Relaxed surfaces of PtIn (C2/m)

Miller indices refer to the conventional cell with roughly a = 13.5 Å, b = 4.4 Å, c = 7.6 Å, beta = 124.5°. A slab's termination, or an adsorbate's site, needn't be the most stable one. Unless it was free, the lattice is the bulk crystal's, which may come from another functional.

A (31-3) slab (25 In and 25 Pt atoms), relaxed in r2SCAN:
50
Lattice="9.3894 0 0 -3.0083 9.0723 0 0 0 23.8951" pbc="T T F"
In 6.306 2.357 7.097
In 1.121 3.888 7.123
In 5.202 5.261 7.177
Pt 3.612 2.897 7.491
Pt 4.734 0.221 7.621
Pt -0.494 1.685 7.643
In 1.975 0.407 7.683
Pt -1.463 4.437 7.706
In 4.396 8.489 7.713
Pt 0.022 6.997 7.806
In -2.026 6.449 9.412
In 1.979 7.476 9.547
In 3.146 4.535 9.595
Pt 1.599 2.316 9.745
Pt 0.451 5.022 9.727
Pt 5.863 4.011 9.752
Pt 4.668 6.723 9.765
Pt 6.338 9.062 9.756
In 4.383 1.658 9.913
In 8.221 2.61 10.064
In 4.334 8.704 11.648
In 1.841 0.604 11.767
Pt 6.244 2.212 11.948
Pt 2.766 6.194 11.941
In 0.045 6.749 11.948
Pt 1.583 8.919 11.903
Pt -1.493 4.578 11.992
Pt 6.713 7.303 11.954
In 1.257 3.821 12.128
In 5.145 4.794 12.248
In 4.266 1.815 13.831
In 8.104 2.766 13.982
Pt 6.624 0.414 14.143
Pt 3.141 4.435 14.14
Pt 4.812 6.774 14.13
Pt 1.499 2.109 14.15
Pt -0.361 8.476 14.168
In -1.889 6.021 14.348
In 6.333 8.962 14.3
In 2.115 7.048 14.483
Pt 0.068 6.501 16.089
In 1.123 4.018 16.212
In 5.083 5.008 16.182
Pt 1.553 9.06 16.189
Pt 3.592 2.74 16.252
Pt 7.753 4.204 16.274
Pt 8.876 1.528 16.404
In 4.277 8.236 16.718
In 1.977 0.537 16.772
In 6.181 2.068 16.798

A (51-1) slab (25 In and 25 Pt atoms), relaxed in r2SCAN:
50
Lattice="8.8593 0 0 -0.1649 9.5567 0 0 0 23.7066" pbc="T T F"
In 2.328 6.126 7.093
In 2.254 9.366 7.118
In 6.623 6.393 7.154
Pt 4.508 1.529 7.375
In 7.083 2.59 7.477
In 2.187 3.024 7.549
Pt 0.014 4.698 7.498
Pt 4.506 4.703 7.582
Pt 0.133 7.63 7.608
Pt 6.664 9.484 7.615
In 0.007 0.122 9.372
In 4.659 9.311 9.425
Pt 6.783 4.613 9.46
Pt 2.287 7.898 9.541
Pt 0.21 2.92 9.591
In 4.613 2.951 9.632
Pt 6.792 7.636 9.697
In 4.37 6.194 9.832
Pt 2.455 1.228 9.895
In 0.495 5.771 9.907
In 2.123 3.328 11.629
In 7.089 2.908 11.654
Pt 0.137 7.842 11.695
Pt 4.706 1.367 11.804
Pt 0.296 1.253 11.903
Pt 2.418 6.088 11.853
In 6.848 6.088 11.853
Pt 4.7 4.333 12.011
In 2.714 8.847 12.077
In 6.607 9.268 12.053
Pt 2.547 1.391 13.811
In 4.342 6.405 13.8
In 0.466 5.982 13.874
Pt 6.904 4.54 14.009
In 0.224 9.225 14.075
Pt 4.627 9.256 14.116
Pt 2.55 4.278 14.166
Pt 6.913 7.563 14.246
In 4.995 2.497 14.335
In 0.178 2.865 14.282
Pt 7.033 2.692 16.091
Pt 4.704 4.546 16.098
Pt 0.331 7.473 16.124
In 6.778 0.029 16.23
Pt 4.823 7.478 16.209
In 2.65 9.152 16.157
Pt 0.494 1.091 16.332
In 2.583 2.81 16.588
In 7.074 5.782 16.553
In 2.509 6.05 16.614

A (11-1) slab (15 In and 15 Pt atoms), relaxed in r2SCAN:
30
Lattice="6.9842 0 0 1.5942 7.031 0 0 0 24.985" pbc="T T F"
In 1.315 4.36 7.225
Pt 6.454 2.402 7.622
In 4.436 0.613 7.692
In 4.156 3.645 8.243
Pt 2.157 1.845 8.599
Pt 6.251 5.207 8.747
Pt 8.548 6.989 8.677
In 3.989 6.458 9.801
Pt 1.999 4.495 9.971
In 6.918 2.403 10.206
In 7.217 6.363 11.022
In 3.133 2.308 11.208
Pt 5.15 4.273 11.242
Pt 4.909 6.967 12.43
Pt 5.575 1.72 12.492
In 2.88 5.235 12.492
Pt 0.85 3.504 12.555
Pt 7.593 6.198 13.743
In 1.032 1.132 13.777
In 5.526 4.108 13.963
In 4.231 1.037 14.779
Pt 3.76 5.976 15.014
In 1.77 4.013 15.184
Pt 6.492 5.264 16.238
Pt 4.195 3.482 16.307
Pt 2.008 1.595 16.386
In 1.603 6.826 16.742
In 6.713 2.827 17.293
Pt 4.695 1.037 17.363
In 4.444 6.11 17.76

A (40-1) slab (40 In and 40 Pt atoms), relaxed in r2SCAN:
80
Lattice="8.8748 0 0 2.2187 12.9555 0 0 0 27.4603" pbc="T T F"
In 8.876 10.037 7.071
In 2.218 1.388 8.098
In 6.657 1.395 8.066
In 2.293 7.471 8.067
In 6.58 7.477 8.064
Pt 2.232 4.832 8.29
Pt 6.64 4.838 8.283
Pt 2.126 10.062 8.822
Pt 6.751 10.068 8.822
Pt 0.002 0.015 8.871
Pt 4.435 0.021 8.873
Pt 4.435 2.86 8.871
Pt 8.88 2.852 8.867
In 4.437 11.329 9.388
In 8.872 5.619 9.548
Pt 8.874 8.322 9.536
In 4.438 5.643 9.573
Pt 4.437 8.421 9.553
In 8.875 11.524 9.76
In 6.661 3.442 10.482
In 2.214 3.451 10.502
In 2.208 8.378 11.213
In 6.666 8.377 11.212
In 4.428 1.329 11.305
In 8.883 1.324 11.305
Pt 2.264 11.581 11.345
Pt 6.609 11.584 11.344
Pt 4.436 6.914 12.039
Pt 4.437 4.063 12.072
Pt 8.872 4.052 12.08
Pt 8.874 6.891 12.058
Pt 4.437 9.776 12.137
Pt 8.873 9.767 12.16
Pt 6.655 2.204 12.818
Pt 2.219 2.205 12.851
In 4.437 12.489 12.883
In 8.876 12.49 12.903
In 2.214 5.468 12.974
In 6.659 5.466 12.969
In 2.23 10.396 13.731
In 6.644 10.397 13.729
In 4.442 2.369 14.487
In 8.872 2.371 14.491
Pt 4.437 5.632 14.609
Pt 8.876 5.634 14.642
In 4.438 8.304 14.577
In 8.873 8.303 14.557
Pt 4.438 11.016 15.323
Pt 8.876 11.025 15.3
Pt 2.22 0.924 15.421
Pt 6.657 0.947 15.402
Pt 2.219 3.775 15.389
Pt 6.658 3.786 15.38
Pt 2.265 9.209 16.116
Pt 6.61 9.212 16.115
In 2.228 6.508 16.155
In 6.648 6.513 16.156
In 2.209 12.416 16.249
In 6.667 12.415 16.247
In 4.442 4.387 16.958
In 8.87 4.395 16.978
In 8.874 9.268 17.7
In 2.218 2.194 17.887
In 6.659 2.218 17.913
Pt 4.438 12.371 17.907
Pt 8.875 12.47 17.925
In 4.438 9.463 18.073
Pt 2.221 4.978 18.589
Pt 6.651 4.985 18.594
Pt 2.222 7.816 18.587
Pt 6.654 7.822 18.589
Pt 2.124 10.725 18.638
Pt 6.749 10.731 18.638
Pt 4.424 3.006 19.17
Pt 8.891 2.999 19.177
In 0.076 0.36 19.396
In 4.363 0.366 19.394
In 4.438 6.45 19.362
In 8.874 6.442 19.394
In 8.874 10.756 20.389

A (10-1) slab (15 In and 15 Pt atoms), relaxed in r2SCAN:
30
Lattice="4.4374 0 0 0 11.0917 0 0 0 24.9993" pbc="T T F"
In 0 9.092 7.108
Pt 0 1.08 7.627
In 0 3.954 7.886
In 2.219 10.887 8.253
Pt 2.219 2.511 8.679
Pt 2.219 8.258 8.671
Pt 2.219 5.352 8.769
In 0 6.863 9.465
Pt 0 9.779 9.913
In 0 1.502 10.235
In 2.219 3.807 11.033
Pt 2.219 6.742 11.235
In 2.219 9.693 11.5
Pt 0 8.221 12.448
Pt 0 0 12.5
In 0 5.546 12.5
Pt 0 2.871 12.551
In 2.219 1.399 13.499
Pt 2.219 4.349 13.764
In 2.219 7.284 13.967
In 0 9.59 14.765
Pt 0 1.313 15.086
In 0 4.229 15.534
Pt 2.219 5.74 16.231
Pt 2.219 2.834 16.328
Pt 2.219 8.581 16.32
In 2.219 0.205 16.746
In 0 7.138 17.114
Pt 0 10.012 17.373
In 0 2 17.892

A (110) slab (30 In and 30 Pt atoms), relaxed in r2SCAN:
60
Lattice="7.2095 0 0 1.3895 12.6983 0 0 0 26.6985" pbc="T T F"
In 4.394 8.74 7.152
In 4.496 0.083 7.784
In 1.499 6.677 7.789
Pt 3.614 11.155 8.333
Pt 6.366 5.196 8.367
In 1.238 9.936 8.483
In 4.127 3.677 8.55
Pt 2.34 1.399 8.813
Pt 6.509 8.002 8.812
In 7.188 2.727 9.031
Pt 4.088 6.51 9.027
Pt 8.529 12.662 9.113
Pt 1.829 4.72 9.642
Pt 6.233 10.984 9.74
In 4.208 9.101 10.091
Pt 5 1.452 10.201
Pt 1.944 7.682 10.429
In 6.699 5.927 10.841
In 3.638 12.219 10.786
In 2.718 2.648 11.177
In 7.09 9.032 11.387
In 3.422 5.775 11.668
In 7.668 12.184 11.724
Pt 5.032 10.379 12.424
In 5.741 2.708 12.516
Pt 0.818 4.118 12.466
Pt 3.766 0.625 12.81
In 2.727 9.028 12.802
Pt 7.96 7.044 13.058
Pt 5.665 5.424 13.349
Pt 2.755 11.774 13.349
Pt 3.37 3.805 13.64
In 1.394 1.821 13.897
Pt 7.564 10.224 13.888
Pt 3.303 6.731 14.233
In 5.589 8.14 14.183
Pt 6.299 0.469 14.275
In 0.698 5.074 15.03
In 5.052 11.363 14.975
In 4.24 1.817 15.311
In 1.402 8.201 15.522
In 4.631 4.922 15.857
In 1.873 11.328 15.912
Pt 2.177 3.166 16.27
Pt 6.33 9.397 16.498
In 7.122 1.748 16.607
Pt 6.486 12.563 16.958
Pt 2.291 6.129 17.056
Pt 4.191 10.885 17.585
Pt 7.242 4.339 17.671
In 4.142 8.122 17.668
Pt 4.821 2.847 17.886
Pt 1.781 9.45 17.885
In 7.203 7.172 18.148
In 2.883 0.912 18.216
Pt 4.964 5.653 18.331
Pt 1.896 12.392 18.366
In 2.621 4.172 18.91
In 6.834 10.765 18.915
In 6.936 2.109 19.547

A (20-1) slab (30 In and 30 Pt atoms), relaxed in r2SCAN:
60
Lattice="4.4374 0 0 0 13.7192 0 0 0 33.1086" pbc="T T F"
In 0 4.004 7.32
In 0 0.703 7.43
Pt 2.219 2.382 7.453
Pt 2.219 4.872 8.707
Pt 0 11.885 8.75
Pt 2.219 13.715 8.913
Pt 0 6.73 9.041
In 0 9.275 9.683
In 2.219 11.304 10.089
In 2.219 2.342 10.182
In 0 4.566 10.46
In 2.219 6.96 10.582
In 0 13.691 10.739
Pt 0 2.379 11.947
Pt 2.219 9.316 11.859
Pt 0 11.178 12.008
Pt 2.219 4.355 12.115
In 0 8.572 13.285
In 2.219 1.661 13.43
Pt 2.219 6.876 13.41
In 2.219 11.954 13.452
Pt 0 13.68 13.486
In 0 5.202 13.585
Pt 0 2.509 14.886
Pt 2.219 9.336 14.854
Pt 0 11.297 15.03
Pt 2.219 4.488 15.082
In 2.219 6.88 16.283
In 0 13.697 16.259
In 2.219 2.259 16.554
In 0 9.119 16.554
In 0 4.541 16.85
In 2.219 11.358 16.825
Pt 2.219 0.031 18.026
Pt 0 6.941 18.079
Pt 0 2.009 18.223
Pt 2.219 8.902 18.255
In 0 13.036 19.524
Pt 0 4.558 19.623
In 2.219 2.858 19.678
In 2.219 6.284 19.656
Pt 2.219 11.362 19.698
In 0 9.666 19.824
Pt 2.219 0.164 20.993
Pt 0 7.06 21.101
Pt 0 2.14 21.162
Pt 2.219 8.922 21.25
In 0 4.546 22.369
In 2.219 11.278 22.526
In 0 13.672 22.649
In 2.219 2.176 22.926
In 2.219 6.934 23.02
In 0 8.963 23.426
Pt 0 11.508 24.067
Pt 2.219 4.523 24.196
Pt 0 6.353 24.358
Pt 2.219 13.366 24.402
Pt 2.219 2.136 25.655
In 0 3.816 25.679
In 0 0.515 25.789

A (11-2) slab (40 In and 40 Pt atoms), relaxed in r2SCAN:
80
Lattice="9.5581 0 0 -0.2698 13.9659 0 0 0 25.6409" pbc="T T F"
In 6.673 11.708 7.115
In 3.609 3.975 7.673
In 3.361 10.985 7.691
Pt 7.697 0.123 8.025
Pt 4.662 6.372 8.029
Pt 7.352 6.894 7.967
In 0.313 1.625 8.089
In -0.123 8.61 8.128
Pt 4.655 13.309 8.07
Pt 3.167 1.576 8.733
Pt 3.06 8.579 8.758
In 5.836 1.841 8.854
In 5.713 8.809 8.867
Pt 7.792 10.5 9.248
Pt 8.065 3.371 9.369
Pt 1.379 3.67 9.429
In 9.316 5.766 9.406
Pt 1.2 10.608 9.404
In 9.236 12.793 9.567
In 2.857 6.035 9.895
In 2.792 13.028 9.931
In 6.234 5.356 9.969
In 6.094 12.506 10.238
Pt 7.765 7.747 10.674
Pt 1.067 7.944 10.661
Pt 7.902 0.766 10.777
Pt 1.255 0.969 10.807
In 3.351 2.848 11.119
In 3.183 9.849 11.148
Pt 6.171 2.942 11.398
Pt 6.034 9.95 11.414
In 8.83 10.065 11.75
In 9.004 3.067 11.845
Pt 1.518 4.864 12.043
Pt 1.326 11.895 12.004
Pt 4.491 5.169 12.053
Pt 4.325 12.103 12.226
In 6.065 7.464 12.703
In 3.028 0.189 12.85
In 6.212 0.524 12.848
In 9.238 6.824 12.793
In 2.865 7.159 12.791
In 9.115 13.85 12.938
Pt 1.297 9.211 13.415
Pt 1.402 2.179 13.588
Pt 4.375 2.483 13.598
Pt 4.297 9.419 13.637
In 6.446 4.281 13.796
In 6.35 11.249 13.891
Pt 9.279 4.406 14.243
Pt 9.147 11.363 14.227
In 2.542 4.5 14.522
In 2.44 11.465 14.493
Pt 4.638 6.379 14.834
Pt 7.548 6.582 14.864
Pt 4.555 13.369 14.98
Pt 7.416 13.566 14.967
In 9.087 8.808 15.403
In 3.035 1.312 15.746
In 9.216 1.992 15.672
In 2.831 8.286 15.71
In 5.944 8.521 16.074
In 6.135 1.582 16.235
Pt 4.514 3.678 16.211
Pt 4.423 10.705 16.237
Pt 7.386 3.977 16.272
Pt 7.389 10.814 16.393
In 0.057 5.507 16.786
In -0.09 12.504 16.774
Pt 2.726 5.772 16.908
Pt 2.563 12.735 16.883
In 5.745 12.703 17.513
Pt 1.23 0.976 17.612
In 5.579 5.722 17.552
Pt 7.753 7.225 17.616
Pt 0.967 8.005 17.571
Pt 8.099 0.454 17.674
In 2.261 10.328 17.95
In 2.283 3.373 17.968
In 8.507 9.606 18.526

A (31-1) slab (20 In and 20 Pt atoms), relaxed in r2SCAN with the first 13 atoms held:
40
Lattice="7.2095 0 0 2.9339 8.3594 0 0 0 26.7228" pbc="T T F"
Pt 8.406 4.525 11.82
Pt 6.023 2.98 12.18
In 7.49 7.159 12.18
Pt 3.639 1.434 12.54
In 3.723 4.114 13.295
In 4.667 7.895 13.428
Pt 2.378 6.508 13.686
Pt 1.093 2.286 13.803
In 6.013 0.898 14.061
In 6.957 4.68 14.194
Pt 7.041 7.36 14.949
In 3.19 1.635 15.309
Pt 4.657 5.814 15.309
In 7.301 2.275 7.414
In 4.475 3.4 7.618
Pt 5.098 0.766 7.733
Pt 6.592 4.95 7.755
In 5.702 7.529 7.882
Pt 2.484 1.814 8.528
In 1.82 4.505 8.781
Pt 0.22 0.123 9.111
Pt 8.043 6.906 9.428
In 5.1 1.262 10.277
In 6.018 5.06 10.349
Pt 3.694 3.672 10.561
Pt 5.388 7.826 10.695
In 3.121 6.407 10.941
In 1.205 1.922 10.995
Pt 2.286 4.252 15.645
In 9.631 6.903 16.378
In 7.557 2.458 16.542
Pt 5.299 0.965 16.748
Pt 6.935 5.134 16.91
In 4.634 3.772 17.22
In 5.692 7.5 17.575
Pt 2.737 1.999 18.063
Pt 0.426 0.329 18.178
Pt 8.238 6.968 18.582
In 1.595 4.338 18.8
In 4.985 1.121 19.48

A (101) slab (25 In and 25 Pt atoms), relaxed in r2SCAN:
50
Lattice="4.4374 0 0 0 18.5856 0 0 0 24.6617" pbc="T T F"
In 0 3.189 7.298
In 0 6.328 7.355
In 0 9.625 7.577
In 0 15.209 7.617
Pt 2.219 1.664 7.67
Pt 2.219 16.947 7.753
Pt 2.219 4.758 7.876
Pt 2.219 7.73 7.997
Pt 0 12.315 7.987
In 0 0.006 8.097
In 2.219 12.538 9.523
Pt 2.219 0.045 9.94
Pt 0 4.752 9.866
Pt 0 7.802 9.909
In 2.219 2.984 9.971
In 2.219 9.446 10.042
In 2.219 15.78 10.088
Pt 0 14.031 10.171
Pt 0 11.047 10.482
In 2.219 6.236 10.58
In 0 0.155 11.617
In 0 3.489 12.247
Pt 2.219 13.844 12.174
Pt 2.219 1.69 12.295
Pt 0 6.275 12.331
In 0 15.568 12.331
In 0 9.062 12.415
Pt 2.219 10.861 12.366
Pt 2.219 17.292 12.488
In 0 12.396 13.045
In 2.219 6.315 14.082
Pt 0 1.504 14.18
Pt 0 17.105 14.491
In 2.219 3.105 14.619
In 2.219 15.356 14.573
In 2.219 9.567 14.691
Pt 2.219 12.506 14.722
Pt 0 4.748 14.753
Pt 0 7.798 14.795
In 2.219 0.013 15.138
In 0 12.544 16.564
Pt 0 0.236 16.675
Pt 2.219 4.821 16.665
Pt 2.219 7.792 16.786
Pt 2.219 14.189 16.908
Pt 2.219 10.886 16.992
In 0 15.927 17.045
In 0 2.926 17.085
In 0 6.222 17.307
In 0 9.362 17.364

A (201) slab (40 In and 40 Pt atoms), relaxed in r2SCAN:
80
Lattice="8.8748 0 0 2.2187 12.5799 0 0 0 27.852" pbc="T T F"
Pt 8.872 0.253 7.496
In 8.869 2.941 7.496
In 4.438 3.004 7.748
Pt 2.19 4.541 8.089
Pt 6.681 4.547 8.098
In 4.448 9.186 8.38
In 8.86 9.186 8.373
Pt 2.214 7.639 8.524
Pt 6.656 7.639 8.531
In 4.434 6.03 8.771
In 8.875 6.015 8.786
In 4.469 12.238 8.987
In 8.84 12.238 8.986
Pt 2.218 10.553 9.217
Pt 6.655 10.591 9.283
Pt 4.435 1.082 9.7
Pt 8.875 1.09 9.948
In 2.202 2.839 10.077
In 6.672 2.84 10.079
Pt 2.217 5.684 10.579
Pt 6.657 5.692 10.591
In 2.217 8.496 11.053
In 6.657 8.491 11.061
Pt 4.431 10.238 11.205
Pt 8.88 10.241 11.206
Pt 2.237 0.611 11.746
Pt 6.634 0.609 11.742
In 4.437 2.213 12.197
In 2.219 11.566 12.205
In 6.655 11.572 12.202
In 8.874 2.247 12.299
In 4.443 5.479 12.279
In 8.87 5.466 12.285
Pt 2.237 3.863 12.75
Pt 6.638 3.86 12.747
Pt 2.218 6.852 13.165
Pt 6.658 6.871 13.204
In 4.45 8.646 13.407
In 8.864 8.645 13.404
Pt 4.429 11.391 13.927
Pt 8.883 11.393 13.925
In 2.229 1.56 14.448
In 6.644 1.558 14.445
Pt 4.436 3.334 14.648
Pt 8.875 3.352 14.687
Pt 4.455 6.345 15.105
Pt 8.856 6.342 15.102
In 2.223 4.739 15.567
In 6.651 4.726 15.573
In 2.219 7.958 15.553
In 2.219 11.219 15.647
In 6.657 7.992 15.655
In 6.658 11.213 15.65
Pt 4.459 9.596 16.11
Pt 8.856 9.594 16.106
Pt 4.432 12.544 16.646
Pt 8.881 12.547 16.647
In 4.436 1.714 16.791
In 8.876 1.709 16.799
Pt 4.436 4.512 17.261
Pt 8.876 4.521 17.273
In 4.421 7.364 17.773
In 8.891 7.366 17.775
Pt 2.219 9.114 17.904
Pt 6.658 9.123 18.152
Pt 2.22 12.231 18.635
Pt 6.657 12.194 18.569
In 4.472 10.546 18.866
In 8.844 10.547 18.865
In 2.218 4.19 19.066
In 6.659 4.174 19.081
Pt 4.437 2.566 19.321
Pt 8.879 2.566 19.328
In 2.233 1.018 19.479
In 6.645 1.019 19.472
Pt 4.412 5.657 19.754
Pt 8.904 5.664 19.763
In 6.655 7.201 20.104
In 2.225 7.263 20.356
Pt 2.222 9.951 20.356

A (11-1) slab (10 In and 10 Pt atoms), relaxed in r2SCAN:
20
Lattice="6.9842 0 0 1.5942 7.031 0 0 0 21.145" pbc="T T F"
In 1.246 4.343 7.088
Pt 6.397 2.409 7.635
In 4.406 0.588 7.759
In 4.086 3.665 8.09
Pt 2.145 1.776 8.7
Pt 6.223 5.155 8.698
Pt 8.546 7.029 8.729
Pt 2.041 4.456 9.79
In 3.954 6.394 9.945
In 6.9 2.508 10.194
In 7.253 6.242 10.951
In 3.215 2.357 11.2
Pt 5.128 4.294 11.355
Pt 5.607 1.721 12.416
Pt 0.945 3.596 12.447
Pt 5.024 6.974 12.445
In 3.083 5.086 13.055
In 1.168 1.132 13.386
Pt 7.756 6.342 13.51
In 5.923 4.408 14.057

A (11-1) slab with H added as an adsorbate (1 H, 10 In and 10 Pt atoms), relaxed in r2SCAN with the first 10 atoms held:
21
Lattice="6.9842 0 0 1.5942 7.031 0 0 0 21.145" pbc="T T F"
In 1.246 4.343 5.838
Pt 6.397 2.409 6.385
In 4.406 0.588 6.509
In 4.086 3.665 6.84
Pt 2.145 1.776 7.45
Pt 6.223 5.155 7.448
Pt 8.546 7.029 7.479
Pt 2.041 4.456 8.54
In 3.954 6.394 8.695
In 6.9 2.508 8.944
In 7.256 6.219 9.704
In 3.212 2.354 9.929
Pt 5.122 4.3 10.081
Pt 0.97 3.616 11.189
Pt 5.02 6.974 11.221
Pt 5.584 1.797 11.27
In 3.1 5.085 11.819
In 1.154 1.112 12.085
Pt 7.715 6.285 12.299
H 4.95 0.585 12.485
In 5.891 4.278 12.797

A (11-1) slab with H added as an adsorbate (1 H, 10 In and 10 Pt atoms), relaxed in r2SCAN with the first 10 atoms held:
21
Lattice="6.9842 0 0 1.5942 7.031 0 0 0 21.145" pbc="T T F"
In 1.246 4.343 5.838
Pt 6.397 2.409 6.385
In 4.406 0.588 6.509
In 4.086 3.665 6.84
Pt 2.145 1.776 7.45
Pt 6.223 5.155 7.448
Pt 8.546 7.029 7.479
Pt 2.041 4.456 8.54
In 3.954 6.394 8.695
In 6.9 2.508 8.944
In 7.271 6.239 9.749
In 3.224 2.348 9.946
Pt 5.159 4.291 10.113
Pt 5.602 1.681 11.128
Pt 0.902 3.596 11.165
Pt 4.996 6.951 11.221
In 3.011 5.116 11.671
In 1.191 1.177 12.173
Pt 7.76 6.43 12.457
In 5.88 4.495 12.804
H 1.344 5.824 13.811

A (11-1) slab with S added as an adsorbate (10 In, 10 Pt and 1 S atoms), relaxed in r2SCAN with the first 10 atoms held:
21
Lattice="6.9842 0 0 1.5942 7.031 0 0 0 21.145" pbc="T T F"
In 1.246 4.343 5.838
Pt 6.397 2.409 6.385
In 4.406 0.588 6.509
In 4.086 3.665 6.84
Pt 2.145 1.776 7.45
Pt 6.223 5.155 7.448
Pt 8.546 7.029 7.479
Pt 2.041 4.456 8.54
In 3.954 6.394 8.695
In 6.9 2.508 8.944
In 7.285 6.201 9.77
In 3.214 2.351 9.901
Pt 5.139 4.327 10.079
Pt 5.592 1.803 11.187
Pt 1.039 3.596 11.191
Pt 4.976 6.952 11.228
In 1.113 1.06 12.039
In 3.208 4.966 11.976
Pt 7.793 6.104 12.415
In 5.931 4.098 12.896
S 4.731 0.691 13.107

A (11-1) slab with S added as an adsorbate (10 In, 10 Pt and 1 S atoms), relaxed in r2SCAN with the first 10 atoms held:
21
Lattice="6.9842 0 0 1.5942 7.031 0 0 0 21.145" pbc="T T F"
In 1.246 4.343 5.838
Pt 6.397 2.409 6.385
In 4.406 0.588 6.509
In 4.086 3.665 6.84
Pt 2.145 1.776 7.45
Pt 6.223 5.155 7.448
Pt 8.546 7.029 7.479
Pt 2.041 4.456 8.54
In 3.954 6.394 8.695
In 6.9 2.508 8.944
In 7.253 6.301 9.73
In 3.274 2.397 9.905
Pt 5.172 4.339 10.178
Pt 5.629 1.738 11.197
Pt 0.956 3.743 11.153
Pt 4.971 7.012 11.183
In 3.133 5.124 11.873
In 1.355 1.337 12.247
Pt 7.718 6.222 12.363
In 5.929 4.212 12.941
S 6.199 1.16 13.587

A (11-1) slab with S added as an adsorbate (10 In, 10 Pt and 1 S atoms), relaxed in r2SCAN with the first 10 atoms held:
21
Lattice="6.9842 0 0 1.5942 7.031 0 0 0 21.145" pbc="T T F"
In 1.246 4.343 5.838
Pt 6.397 2.409 6.385
In 4.406 0.588 6.509
In 4.086 3.665 6.84
Pt 2.145 1.776 7.45
Pt 6.223 5.155 7.448
Pt 8.546 7.029 7.479
Pt 2.041 4.456 8.54
In 3.954 6.394 8.695
In 6.9 2.508 8.944
In 7.263 6.246 9.686
In 3.243 2.411 9.972
Pt 5.144 4.348 10.236
Pt 5.635 1.731 11.148
Pt 1.025 3.633 11.152
Pt 5.044 6.988 11.154
In 1.18 1.109 12.059
In 3.159 5.016 12.135
Pt 7.761 6.322 12.217
In 6.167 4.237 12.902
S 4.216 4.182 14.241

A (11-1) slab (10 In and 10 Pt atoms), relaxed in HSE06+D4 with the first 10 atoms held:
20
Lattice="6.9842 0 0 1.5942 7.031 0 0 0 21.145" pbc="T T F"
In 1.246 4.343 5.838
Pt 6.397 2.409 6.385
In 4.406 0.588 6.509
In 4.086 3.665 6.84
Pt 2.145 1.776 7.45
Pt 6.223 5.155 7.448
Pt 8.546 7.029 7.479
Pt 2.041 4.456 8.54
In 3.954 6.394 8.695
In 6.9 2.508 8.944
In 7.244 6.26 9.672
In 3.214 2.287 9.915
Pt 5.078 4.238 9.937
Pt 5.597 1.727 11.159
Pt 0.964 3.545 11.152
Pt 5.027 6.916 11.181
In 3.033 5.097 11.609
In 1.155 1.075 12.05
Pt 7.727 6.324 12.222
In 5.882 4.407 12.578

A (11-1) slab with S added as an adsorbate (10 In, 10 Pt and 1 S atoms), relaxed in HSE06+D4 with the first 10 atoms held:
21
Lattice="6.9842 0 0 1.5942 7.031 0 0 0 21.145" pbc="T T F"
In 1.246 4.343 5.838
Pt 6.397 2.409 6.385
In 4.406 0.588 6.509
In 4.086 3.665 6.84
Pt 2.145 1.776 7.45
Pt 6.223 5.155 7.448
Pt 8.546 7.029 7.479
Pt 2.041 4.456 8.54
In 3.954 6.394 8.695
In 6.9 2.508 8.944
In 7.267 6.226 9.736
In 3.263 2.317 9.846
Pt 5.146 4.29 9.967
Pt 1.05 3.603 11.094
Pt 5.595 1.801 11.228
Pt 4.972 6.954 11.19
In 3.193 4.993 11.761
In 1.119 1.073 11.936
Pt 7.802 6.112 12.352
In 5.963 4.122 12.789
S 4.704 0.633 13.07
